Relaxed structures from a DFT study of In on Cd's site at the I2 stacking fault on (0001) in CdS (P63mc)

They can include metastable forms and reference structures, such as a clean host or a free molecule. Learned potentials proposed many of the starting structures, and made any amorphous part.

A guest at one site (Cd95InS96, charge +1), relaxed in r2SCAN:
192
Lattice="12.4917 -7.2121 0 0 14.4242 0 -2.082 -1.202 27.0713" pbc="T T T"
Cd 6.25 -3.608 0
Cd 10.419 -3.567 0.01
Cd 4.192 -0.027 0.01
Cd 2.072 3.645 0.01
Cd 6.241 3.604 0
Cd 10.371 3.595 0.01
Cd 0 7.218 0
Cd 8.299 7.186 0.01
Cd 2.12 10.807 0.01
S 6.249 -3.607 2.541
S 10.415 -3.601 2.543
S 0 0.001 2.485
S 4.165 -0.006 2.543
S 8.328 0.001 2.531
S 2.077 3.611 2.543
S 6.243 3.605 2.541
S 10.403 3.609 2.543
S 0 7.216 2.541
S 4.164 7.213 2.531
S 8.326 7.206 2.543
S 2.088 10.821 2.543
Cd 10.374 -5.989 3.389
Cd 4.175 -2.41 3.401
Cd 8.323 -2.397 3.388
Cd 2.117 1.223 3.388
Cd 6.254 1.203 3.388
Cd 10.406 1.195 3.388
Cd 0 4.822 3.401
Cd 4.168 4.815 3.388
Cd 8.316 4.802 3.401
Cd 2.085 8.407 3.388
Cd 6.238 8.416 3.388
Cd 0 11.98 3.389
S 10.418 -6.014 5.915
S 4.164 -2.404 5.934
S 8.329 -2.404 5.926
S 2.074 1.198 5.915
S 6.245 1.202 5.926
S 10.41 1.204 5.926
S 0 4.809 5.934
S 4.163 4.808 5.926
S 8.328 4.809 5.934
S 2.082 8.416 5.926
S 6.247 8.414 5.926
S 0 12.03 5.915
Cd 6.248 -3.607 6.775
Cd 10.409 -3.607 6.771
Cd 0 0.001 6.788
Cd 4.164 0.002 6.771
Cd 8.328 0.001 6.773
Cd 2.083 3.606 6.771
Cd 6.243 3.605 6.775
Cd 10.411 3.606 6.771
Cd 0 7.216 6.775
Cd 4.164 7.213 6.773
Cd 8.328 7.214 6.772
Cd 2.08 10.818 6.771
S 6.246 -3.605 9.315
S 10.409 -3.608 9.311
S 0 0.001 9.321
S 4.162 0.002 9.311
S 8.328 0.001 9.314
S 2.082 3.604 9.311
S 6.246 3.607 9.315
S 10.412 3.607 9.312
S 0 7.213 9.315
S 4.164 7.213 9.314
S 8.33 7.214 9.312
S 2.079 10.82 9.311
Cd 4.163 -2.403 10.149
Cd 0 4.807 10.149
Cd 8.329 4.809 10.15
Cd 10.408 -6.009 10.158
Cd 8.329 -2.404 10.151
Cd 2.084 1.204 10.158
Cd 6.246 1.202 10.151
Cd 10.41 1.203 10.152
Cd 4.164 4.809 10.151
Cd 2.082 8.415 10.151
Cd 6.246 8.414 10.152
Cd 0 12.019 10.158
S 10.41 -6.01 12.702
S 4.163 -2.403 12.696
S 8.329 -2.404 12.698
S 2.082 1.203 12.702
S 6.246 1.203 12.698
S 10.41 1.203 12.698
S 0 4.808 12.696
S 4.164 4.808 12.698
S 8.329 4.809 12.697
S 2.082 8.416 12.698
S 6.246 8.415 12.698
S -0.001 12.021 12.702
Cd 8.327 -4.807 13.534
Cd 2.083 -1.202 13.534
Cd 6.246 -1.202 13.531
Cd 10.41 -1.202 13.533
Cd 0 2.406 13.534
Cd 4.165 2.405 13.535
Cd 8.327 2.405 13.532
Cd 2.081 6.011 13.531
Cd 6.246 6.01 13.532
Cd 10.409 6.01 13.538
Cd 0 9.616 13.534
Cd 4.164 9.617 13.533
S 8.328 -4.808 16.085
S 2.082 -1.202 16.086
S 6.246 -1.202 16.082
S 10.41 -1.202 16.085
S -0.001 2.405 16.086
S 4.165 2.405 16.086
S 8.328 2.405 16.084
S 2.082 6.011 16.082
S 6.246 6.01 16.084
S 10.409 6.01 16.09
S 0 9.617 16.085
S 4.163 9.617 16.085
Cd 6.246 -3.605 16.912
Cd 10.409 -3.606 16.916
Cd 0.001 0.001 16.914
Cd 4.164 0 16.913
Cd 8.327 0.001 16.911
Cd 2.082 3.607 16.912
Cd 6.247 3.607 16.916
Cd 10.409 3.604 16.914
Cd 0 7.212 16.912
Cd 4.164 7.212 16.911
Cd 8.326 7.214 16.914
Cd 2.081 10.819 16.916
S 6.247 -3.605 19.468
S 10.409 -3.607 19.472
S 0.002 0.002 19.473
S 4.163 -0.001 19.468
S 8.327 0.002 19.467
S 2.08 3.607 19.468
S 6.247 3.608 19.472
S 10.41 3.604 19.473
S 0.001 7.214 19.468
S 4.164 7.211 19.467
S 8.325 7.214 19.473
S 2.08 10.819 19.472
Cd 8.326 -4.805 20.291
Cd 2.084 -1.201 20.291
Cd 6.246 -1.201 20.288
Cd 10.409 -1.2 20.283
Cd 0.001 2.407 20.291
Cd 4.162 2.404 20.283
Cd 8.326 2.403 20.291
Cd 2.082 6.011 20.288
Cd 6.243 6.011 20.291
Cd 10.41 6.011 20.27
Cd 0.001 9.615 20.291
Cd 4.165 9.616 20.283
S 6.246 -1.201 22.847
S 10.409 -1.2 22.841
S 4.163 2.404 22.841
S 2.082 6.011 22.847
S 10.41 6.011 22.844
S 4.165 9.616 22.841
S 8.326 -4.808 22.856
S 2.082 -1.199 22.856
S 0.001 2.404 22.856
S 8.329 2.404 22.856
S 6.246 6.013 22.856
S -0.002 9.616 22.856
Cd -0.001 0 23.633
Cd 10.41 3.608 23.634
Cd 8.328 7.212 23.633
Cd 6.239 -3.603 23.668
Cd 10.41 -3.599 23.66
Cd 4.169 0.005 23.668
Cd 8.328 -0.006 23.669
Cd 2.088 3.61 23.668
Cd 6.24 3.603 23.66
Cd -0.001 7.206 23.668
Cd 4.158 7.217 23.669
Cd 2.087 10.816 23.66
S 6.252 -3.615 26.224
S 10.409 -3.6 26.217
S -0.045 -0.025 26.247
S 4.152 0 26.224
S 8.333 0.011 26.225
S 2.075 3.597 26.224
S 6.241 3.604 26.217
S 10.409 3.658 26.247
S -0.005 7.223 26.224
S 4.175 7.212 26.225
S 8.373 7.187 26.247
S 2.086 10.816 26.217
In -2.082 -1.201 27.064
Cd 6.246 -1.201 27.057
Cd 2.082 6.011 27.057
